Relaxed structures: ZrSnTe4

In ZrSnTe4, every Zr atom was replaced by Ti or Mo. Each began in the structure of ZrSnTe4, and the atoms and the lattice relaxed within its symmetry.

MoSnTe4 (Cmc21), spin-polarized, relaxed in rev-vdW-DF2 (VASP):
{"group": "Cmc2_1", "cell": {"a": 3.924, "b": 15.481, "c": 11.28}, "sites": [["Mo", "4a", 0, 0.1429, 0.9934], ["Sn", "4a", 0, 0.2824, 0.828], ["Te", "4a", 0, 0.0946, 0.2423], ["Te", "4a", 0, 0.2338, 0.5708], ["Te", "4a", 0, 0.3818, 0.3117], ["Te", "4a", 0, 0.486, 0.5352]]}

MoSnTe4 (Cmc21), held on the lattice of ZrSnTe4, spin-polarized, relaxed in r2SCAN+rVV10 (VASP):
{"group": "Cmc2_1", "cell": {"a": 4.084, "b": 16.457, "c": 11.472}, "sites": [["Mo", "4a", 0, 0.1531, 0.9959], ["Sn", "4a", 0, 0.2706, 0.8103], ["Te", "4a", 0, 0.1137, 0.2474], ["Te", "4a", 0, 0.2303, 0.5616], ["Te", "4a", 0, 0.3851, 0.3226], ["Te", "4a", 0, 0.4661, 0.5436]]}

MoSnTe4 (Cmc21), held on the lattice of ZrSnTe4, spin-polarized, relaxed in rev-vdW-DF2 (VASP):
{"group": "Cmc2_1", "cell": {"a": 4.069, "b": 16.259, "c": 11.458}, "sites": [["Mo", "4a", 0, 0.1481, 0.995], ["Sn", "4a", 0, 0.2713, 0.815], ["Te", "4a", 0, 0.1088, 0.2452], ["Te", "4a", 0, 0.2334, 0.5608], ["Te", "4a", 0, 0.3848, 0.3189], ["Te", "4a", 0, 0.4705, 0.5465]]}
